Relaxed structures: amorphous Si81Na14Ti5 oxide

A learned potential made each cell by melting and quenching, and DFT then relaxed it at 0 K.

A cell of the glass, with its volume free (Na4O64Si29Ti2), relaxed in r2SCAN+rVV10:
99
Lattice="11.3876 0 0 0 11.3876 0 0 0 11.3876" pbc="T T T"
Si 9.261 1.442 0.281
O 1.679 2.752 0.438
O 6.414 3.295 0.377
Si 8.407 7.786 0.37
Si 2.848 1.643 0.548
Na 3.924 9.902 0.55
O 10.983 4.443 0.612
O 9.613 6.765 0.791
O 6.436 10.501 0.838
O 10.704 1.781 0.946
O 1.999 8.698 1.022
Si 0.284 3.075 1.171
O 8.469 4.505 1.367
Si 9.891 5.34 1.44
O 8.261 1.117 1.552
O 7.689 8.223 1.754
Si 6.979 0.206 1.92
O 3.231 1.397 2.123
Si 6.499 9.271 2.056
O 5.053 8.752 2.276
O 5.852 1.233 2.435
O 0.588 3.334 2.749
Na 3.097 7.934 2.814
O 10.437 5.432 2.97
O 7.227 10.453 3.094
Si 4.438 1.421 3.207
Na 7.604 3.13 3.273
Si 0.192 4.557 3.754
O 4.79 2.773 4.032
O 1.513 5.486 4.08
O 4.082 0.288 4.278
O 8.996 2.189 4.876
Na 8.821 11.323 4.894
O 4.19 9.21 5
O 11.03 3.977 5.134
O 3.627 6.766 5.078
Si 2.539 5.58 5.342
O 1.966 10.479 5.403
Si 3.583 10.645 5.394
Si 4.776 3.461 5.507
O 3.379 4.233 5.515
O 6.096 4.399 5.671
Si 9.71 3.25 5.813
Si 4.461 7.901 5.906
O 6.069 7.707 6.032
O 8.714 4.522 6.148
O 10.794 10.251 6.267
O 8.626 8.749 6.432
O 0.764 1.122 6.455
Si 0.895 10.906 6.539
O 4.771 2.417 6.746
O 1.747 5.799 6.72
Si 7.272 4.426 6.859
O 4.108 11.075 6.863
Si 7.107 8.52 7.032
O 6.517 10.051 7.083
Si 9.992 9.175 7.23
O 10.304 2.727 7.269
O 3.767 8.113 7.369
O 7.199 2.923 7.529
O 11.001 7.962 7.529
Si 0.382 2.17 7.639
O 1.548 3.288 7.649
O 6.985 5.599 7.894
Si 5.327 10.775 7.895
Si 5.789 2.317 8.022
Si 1.693 4.84 8.039
O 1.45 10.512 8.013
O 5.856 0.779 8.502
O 7.124 7.907 8.492
O 9.559 9.935 8.609
O 3.055 5.063 8.88
O 0.4 5.287 8.869
Ti 10.925 6.865 9.005
Si 3.905 8.447 8.959
O 0.481 1.38 9.082
O 9.216 6.566 9.124
O 4.79 9.811 9.096
O 5.308 3.231 9.244
Si 7.57 6.432 9.273
O 4.522 7.117 9.662
Ti 1.285 11.254 9.686
O 2.553 8.787 9.808
O 7.588 4.926 10.112
Si 3.605 5.865 10.179
Si 9.781 10.194 10.195
O 0.251 7.719 10.425
O 11.374 10.375 10.488
O 9.163 0.228 10.635
Si 5.105 3.417 10.824
O 7.3 7.189 10.778
O 8.778 2.734 10.855
O 2.476 0.306 11.093
O 4.47 4.87 11.092
O 2.403 6.447 11.062
Si 1.736 7.958 11.061
O 9.142 9.067 11.107
O 4.173 2.208 11.267
Si 7.831 3.956 11.318

A cell of the glass, with its volume free (Na6O65Si29Ti2), relaxed in r2SCAN+rVV10:
102
Lattice="11.3718 0 0 0 11.3718 0 0 0 11.3718" pbc="T T T"
O 8.402 7.31 0.173
Si 7.526 8.667 0.346
Si 1.279 7.124 0.35
O 5.657 3.595 0.656
O 8.672 9.772 0.686
O 1.821 10.583 0.743
O 11.06 7.417 0.858
O 9.545 5.201 1.07
Si 9.602 6.843 1.149
Na 0.487 4.153 1.171
O 2.505 3.168 1.47
O 6.401 8.73 1.477
O 2.277 7.516 1.566
O 8.704 2.886 1.732
O 10.757 10.788 1.865
Si 9.214 10.414 2.065
Si 0.996 10.649 2.144
Si 5.867 3.647 2.248
Si 8.656 4.456 2.195
O 8.293 0.345 2.289
O 7.065 4.775 2.491
O 9.105 7.09 2.685
Si 8.005 1.812 2.753
O 6.435 2.222 2.813
O 3.678 9.671 2.752
Si 2.913 3.65 2.888
Si 2.706 8.31 2.945
O 1.347 0.605 2.993
Ti 5.364 8.919 2.983
O 1.235 9.331 3.017
O 4.539 4.064 3.061
O 2.007 4.988 3.284
O 4.223 7.477 3.26
O 8.983 9.484 3.391
O 9.458 4.563 3.604
O 11.286 2.703 3.767
Si 8.342 8.015 3.811
O 6.775 7.807 3.935
O 6.072 10.428 3.935
Si 1.2 1.722 4.115
O 2.544 2.618 4.138
O 8.685 2.135 4.225
Na 5.401 6.024 4.344
O 1.964 7.493 4.262
Si 9.91 3.237 4.401
Na 11.203 8.351 4.51
Si 1.925 5.923 4.575
O 9.022 7.648 5.252
O 0.535 5.774 5.447
Si 6.043 10.955 5.421
O 5.254 1.024 5.576
O 0.819 1.109 5.568
O 3.145 5.486 5.585
O 9.874 3.585 5.96
O 7.542 11.207 6.082
Na 7.532 2.361 6.306
O 5.279 9.958 6.431
O 4.288 7.563 6.491
O 9.934 0.36 6.745
Si 3.336 6.356 6.948
Si 0.055 0.943 6.984
Si 4.619 1.497 6.999
O 4.324 3.103 6.963
Si 0.365 6.263 7.013
O 6.869 7.924 7.03
Ti 8.73 7.705 7.074
O 10.756 7.501 7.219
Si 5.392 8.537 7.171
Si 8.618 10.949 7.281
O 3.428 0.588 7.526
Si 10.373 3.654 7.511
O 1.862 6.783 7.495
O 6.548 4.413 7.618
O 9.013 9.433 7.606
O 11.25 2.349 7.763
O 11.255 4.952 7.832
O 0.927 11.356 7.926
O 5.958 1.489 7.955
Si 4.974 4.128 8.034
O 4.106 5.478 8.053
O 8.503 6.191 8.187
O 8.96 3.614 8.316
Na 0.79 8.983 8.504
Si 7.854 4.797 8.589
O 8.054 0.234 8.668
O 4.841 8.758 8.674
Si 2.299 0.54 8.754
Si 6.646 0.795 9.246
O 2.218 1.864 9.542
O 4.942 3.59 9.567
O 2.526 10.498 9.55
O 5.61 11.088 9.819
Si 5.285 9.508 10.031
O 7.305 4.573 10.113
O 6.743 8.871 10.334
O 6.898 1.953 10.351
Si 6.233 3.419 10.55
O 1.598 8.375 10.644
Na 2.65 3.707 10.664
Si 2.52 9.7 10.956
O 4.113 9.336 11.139
O 1.384 5.669 11.157

A cell of the glass, with its volume free (Na6O65Si30Ti), relaxed in r2SCAN+rVV10:
102
Lattice="11.2378 0 0 0 11.2378 0 0 0 11.2378" pbc="T T T"
O 0.85 2.612 0.323
Na 8.162 9.858 0.261
O 4.917 2.768 0.514
O 9.696 6.537 0.591
Na 2.794 7.724 0.75
O 4.945 8.087 0.695
O 2.68 10.9 0.934
O 7.653 2.585 1.061
Si 8.277 6.053 1.135
O 7.386 7.38 1.295
Ti 10.797 7.85 1.414
O 0.212 0.296 1.468
Si 0.27 1.907 1.644
O 1.061 8.996 1.729
O 0.809 6.511 1.769
Si 6.033 8.131 1.82
Si 1.418 10.536 1.907
O 10.016 2.346 2.017
Si 4.777 3.029 2.105
Si 8.495 1.962 2.276
O 6.634 9.625 2.26
O 8.203 0.387 2.449
O 3.335 3.699 2.391
O 8.302 5.167 2.492
O 5.896 4.06 2.692
O 1.173 2.292 2.921
O 3.146 6.639 2.936
O 9.841 8.222 2.896
O 4.815 1.651 2.988
Si 1.563 6.314 3.179
O 5.617 7.429 3.259
Si 7.337 4.246 3.409
Si 7.339 10.572 3.37
O 1.746 10.867 3.448
Si 2.151 3.437 3.461
O 7.99 2.744 3.616
O 1.365 4.809 3.687
O 3.646 9.104 3.669
Si 4.121 7.57 3.85
O 1.067 7.307 4.334
O 8.388 9.823 4.335
O 6.338 0.12 4.37
Si 9.317 8.504 4.417
Si 4.99 1.009 4.486
Si 2.755 10.176 4.492
O 2.703 2.937 4.91
O 7.317 4.855 4.88
O 8.39 7.278 4.887
O 3.759 0.09 5.006
O 3.999 7.233 5.424
O 4.617 4.755 5.477
O 10.527 8.726 5.478
O 5.083 2.192 5.613
Si 0.827 8.211 5.644
Na 9.059 2.11 5.671
O 1.879 9.458 5.655
O 10.526 3.944 5.782
Si 7.686 6.147 5.779
Si 3.952 3.346 5.892
Si 4.765 6.134 6.348
O 6.305 6.643 6.439
Na 0.779 2.267 6.478
O 10.405 0.673 6.756
O 8.678 5.686 6.962
O 1.063 7.31 6.958
Si 9.895 4.569 7.065
O 3.296 3.503 7.359
O 8.356 10.42 7.731
O 4.194 5.902 7.812
O 9.202 3.319 7.917
O 5.698 10.418 7.946
Si 9.812 11.124 7.977
O 10.855 5.384 8.117
Si 0.817 6.447 8.311
Si 7.136 9.863 8.635
O 10.767 9.951 8.634
Si 3.352 4.585 8.663
O 2.09 5.678 8.891
O 0.271 2.634 8.969
Si 9.896 2.5 9.128
O 9.504 0.941 9.239
O 7.343 8.386 9.156
O 4.868 1.561 9.341
Na 9.028 6.84 9.292
Si 5.292 11.232 9.327
O 0.224 7.499 9.409
O 4.764 4.357 9.557
O 2.613 3.455 9.758
Si 0.102 9.071 9.84
O 1.955 0.885 9.91
O 6.859 2.977 9.91
Na 5.589 7.086 9.862
O 4.041 10.454 9.986
O 6.765 10.872 10
Si 1.462 2.426 10.064
Si 5.249 2.927 10.153
O 1.631 9.515 10.199
O 9.436 3.256 10.493
Si 2.58 10.789 10.55
Si 7.923 3.487 10.979
O 10.379 9.028 11.148
O 7.637 5.077 11.218

A cell of the glass, with its volume free (Na4O64Si29Ti2), relaxed in r2SCAN+rVV10:
99
Lattice="11.3794 0 0 0 11.3794 0 0 0 11.3794" pbc="T T T"
O 3.483 9.423 0.186
Si 7.662 9.206 0.287
O 6.088 9.497 0.52
Si 7.388 6.388 0.631
O 8.115 3.176 0.694
Ti 0.677 5.197 0.773
O 10.605 9.754 0.755
O 10.675 3.875 0.924
O 3.061 0.469 1.15
O 8.671 5.637 1.231
O 2.494 5.407 1.311
Si 9.18 4.117 1.49
O 3.617 2.962 1.565
O 8.313 9.431 1.747
O 6.523 7.021 1.852
Si 3.428 4.458 2.188
Si 9.837 9.754 2.184
Si 3.499 1.525 2.297
O 0.067 6.248 2.282
O 4.916 5.032 2.376
O 4.911 1.065 2.953
Si 5.706 6.272 3.005
O 9.745 11.178 2.984
O 9.17 3.84 3.1
O 10.547 8.653 3.107
O 2.371 1.673 3.49
Si 11.286 7.252 3.5
O 7.47 1.107 3.638
O 2.717 4.255 3.644
O 4.634 7.267 3.708
O 0.269 3.308 3.815
O 6.791 5.756 4.092
Si 8.913 0.557 4.172
Si 5.951 1.382 4.154
Si 1.808 3.037 4.205
Si 10.112 3.35 4.317
O 1.328 7.59 4.254
O 9.721 1.838 4.728
O 5.584 2.852 4.756
O 10.42 6.675 4.755
O 4.947 9.453 5.113
Si 4.663 7.877 5.208
O 5.788 0.451 5.447
O 8.781 10.917 5.426
O 9.947 4.293 5.655
Si 6.868 5.99 5.691
O 1.917 3.082 5.832
Si 1.762 7.282 5.782
Si 9.843 5.88 6.008
O 5.844 7.169 6.039
O 3.288 7.693 6
Si 5.382 3.578 6.2
O 4.051 4.502 6.222
O 1.64 5.7 6.165
O 8.324 6.38 6.226
Si 5.509 10.471 6.217
O 6.65 4.554 6.399
Si 2.488 4.389 6.641
O 0.883 8.188 6.842
O 6.878 9.883 6.876
Si 8.442 10.3 6.875
O 9.469 9.058 7.189
O 5.383 2.559 7.436
O 4.398 10.765 7.367
O 10.459 6.314 7.491
Ti 10.826 8.119 7.904
O 8.641 11.361 8.089
O 2.263 4.223 8.233
Na 7.714 5.124 8.502
O 5.737 6.045 8.614
Si 4.647 10.954 8.947
Si 5.401 2.345 9.045
O 5.708 0.757 9.231
Na 11.161 4.78 9.192
O 5.166 9.53 9.487
O 3.932 2.699 9.62
O 11.18 8.871 9.573
Si 8.832 0.017 9.691
O 9.178 3.785 9.662
O 6.591 3.156 9.761
Si 2.858 3.928 9.766
O 3.337 11.356 9.818
O 10.443 11.367 10.014
Si 5.223 5.956 10.068
O 3.781 5.176 10.256
O 8.313 1.344 10.361
Si 8.082 2.951 10.442
O 8.215 10.11 10.445
O 1.554 3.699 10.672
Si 11.197 10.077 10.673
Na 11.195 2.198 10.821
O 0.481 6.253 10.85
O 4.76 7.35 10.863
Si 4.921 8.925 10.962
O 1.254 10.669 11.045
O 6.441 5.456 11.1
O 7.896 7.681 11.157
Na 2.53 7.186 11.259
Si 2.809 10.882 11.272

A cell of the glass, with its volume free (Na6O65Si29Ti2), relaxed in r2SCAN+rVV10:
102
Lattice="11.4359 0 0 0 11.4359 0 0 0 11.4359" pbc="T T T"
O 7.312 1.143 0.006
O 5.807 3.387 0.124
Ti 7.641 10.736 0.066
O 0.226 0.377 0.313
O 7.924 6.25 0.279
O 9.311 9.96 0.585
Si 11.04 1.726 0.962
O 3.575 4.556 1.044
O 6.256 9.928 0.994
Si 4.837 3.558 1.434
O 9.649 1.477 1.778
O 4.321 2.079 1.786
O 0.653 2.503 1.931
Si 8.249 6.514 1.852
O 11.081 8.252 1.861
Si 9.705 9.151 1.927
O 9.703 5.763 2.003
O 8.485 8.082 2.178
Si 5.879 10.146 2.543
Ti 11.171 6.523 2.579
O 5.463 4.271 2.716
O 0.893 5.068 2.714
O 4.649 11.135 2.716
O 7.176 5.91 2.842
O 7.682 3.122 2.884
Si 3.995 1.145 3.096
Si 9.072 2.333 3.055
Si 0.35 3.559 3.117
Na 3.47 5.482 3.145
O 9.769 10.17 3.224
O 5.459 8.708 3.257
O 7.203 10.751 3.311
O 10.202 3.432 3.396
O 2.511 1.072 3.533
Si 6.975 4.445 3.625
Si 8.615 11.011 4.049
O 8.932 1.151 4.179
O 4.97 1.791 4.293
O 10.861 6.85 4.3
Na 1.271 10.98 4.271
O 0.919 3.265 4.588
O 8.299 4.799 4.706
Si 5.74 8.593 4.844
O 3.435 3.94 4.919
O 6.061 4.187 5.02
O 7.339 8.321 4.986
Si 4.872 3.137 5.15
O 5.206 9.982 5.519
O 8.653 10.463 5.593
Si 2.061 3.433 5.664
O 4.942 7.437 5.698
Si 10.697 6.861 5.896
O 2.416 10.008 5.885
Si 8.378 8.945 6.058
O 9.807 8.184 6.243
Si 8.471 4.985 6.265
O 2.333 2.005 6.38
Si 3.863 10.203 6.444
O 10.018 5.525 6.509
O 0.756 7.054 6.522
O 4.822 2.709 6.743
O 1.661 4.556 6.772
O 7.571 6.183 6.913
O 8.112 3.694 7.202
O 4.134 0.159 7.265
Si 3.651 1.695 7.267
Si 4.459 7.527 7.271
Si 1.673 6.021 7.431
O 3.189 6.573 7.414
O 7.614 8.784 7.49
O 4.102 9.066 7.672
Na 1.185 9.272 7.689
Si 7.269 7.285 8.036
O 5.664 7.096 8.296
Na 5.037 4.321 8.496
Si 8.109 3.223 8.747
O 3.335 2.149 8.752
O 9.329 2.194 8.949
O 0.986 6.227 8.873
O 11.315 3.941 9.086
O 6.695 2.563 9.233
O 0.33 1.274 9.285
O 8.219 7.119 9.332
Na 5.186 10.392 9.401
Si 10.784 2.5 9.598
O 0.309 10.062 9.604
O 8.268 4.526 9.706
O 3.455 4.887 9.786
Na 9.653 9.257 9.759
O 7.427 10.199 9.928
Si 0.251 5.269 9.953
Si 3.263 1.53 10.242
Si 0.785 11.42 10.233
O 2.443 0.134 10.297
Si 8.702 5.93 10.346
O 4.841 1.139 10.518
O 10.321 6.018 10.468
Si 6.2 2.044 10.736
O 2.552 2.683 11.094
Si 2.744 4.339 11.056
O 10.607 2.712 11.189
O 1.212 4.98 11.22

A cell of the glass, with its volume free (Na4O64Si29Ti2), relaxed in r2SCAN+rVV10:
99
Lattice="11.4615 0 0 0 11.4615 0 0 0 11.4615" pbc="T T T"
Si 0.281 2.008 0.318
O 6.036 0.018 0.354
Si 2.455 0.092 0.387
O 6.635 5.687 0.418
Si 6.293 7.273 0.35
Si 10.675 8.375 0.401
O 3.654 1.237 0.513
O 10.336 6.795 0.746
O 7.571 8.19 0.771
O 0.776 8.607 0.817
O 10.401 1.569 1.177
O 9.074 4.656 1.225
O 5.071 7.749 1.265
O 1.281 2.716 1.397
Si 7.457 4.788 1.466
O 9.781 9.241 1.508
O 6.787 3.34 1.644
O 2.042 10.743 1.705
Si 10.265 5.626 1.85
O 0.289 5.036 2.035
Si 8.275 8.988 2.028
Si 6.163 11.217 1.971
Si 1.579 9.233 2.068
O 4.887 10.26 2.274
O 7.533 10.399 2.258
O 2.924 8.436 2.466
Si 4.517 8.681 2.464
Si 0.843 3.648 2.657
Si 10.47 1.502 2.821
O 7.221 5.738 2.755
O 6.204 1.107 2.861
O 4.454 3.037 2.947
Si 6.038 2.726 2.951
O 0.108 0.375 3.183
O 11.009 2.944 3.34
O 9.759 6.094 3.321
O 8.159 8.116 3.411
O 0.61 9.267 3.369
O 9.156 1.146 3.718
O 2.073 3.763 3.688
Si 8.247 6.517 3.714
O 5.22 8.29 3.87
O 2.83 1.219 4.083
Si 3.31 2.776 4.053
O 6.658 3.526 4.234
Si 0.205 10.581 4.205
O 10.232 10.514 4.951
Si 9.449 0.477 5.204
O 7.748 5.944 5.152
O 3.928 10.525 5.195
Si 2.744 0.161 5.324
Si 6.591 4.725 5.344
O 1.333 10.857 5.327
O 5.179 5.544 5.437
O 3.945 3.048 5.527
Ti 4.962 9.094 5.48
O 8.111 0.133 6.003
O 10.488 1.473 5.984
O 10.834 4.178 6.325
O 4.038 7.798 6.335
O 6.506 9.525 6.32
O 2.91 0.984 6.711
O 6.841 3.98 6.739
Si 4.529 6.31 6.728
Si 4.053 2.133 6.871
O 10.835 6.939 6.875
Na 8.424 7.412 6.855
O 5.474 1.378 7.041
Si 10.644 2.711 7.026
Si 7.678 10.419 7.072
Si 10.532 5.474 7.323
O 3.324 5.489 7.448
O 8.808 9.48 7.648
O 8.962 5.378 7.77
O 5.751 6.502 7.801
O 0.485 2.585 8.037
O 9.331 2.733 7.957
Na 10.933 8.788 8.065
O 3.877 3.045 8.171
Ti 7.87 3.854 8.215
O 7.062 11.236 8.368
Si 6.179 1.142 8.499
Si 3.441 4.486 8.74
O 11.227 5.031 8.81
O 6.968 2.411 9.03
Si 0.576 3.695 9.24
Si 5.904 5.993 9.347
O 4.987 0.79 9.546
O 7.229 5.107 9.497
O 2.082 4.206 9.553
O 4.555 5.145 9.716
Na 8.479 9.925 9.888
Na 9.463 6.218 10.016
O 5.995 7.393 10.222
O 10.272 8.613 10.357
O 11.39 3.04 10.591
O 3.445 10.606 10.905
Si 4.641 0.308 11.012
O 1.1 0.723 11.203
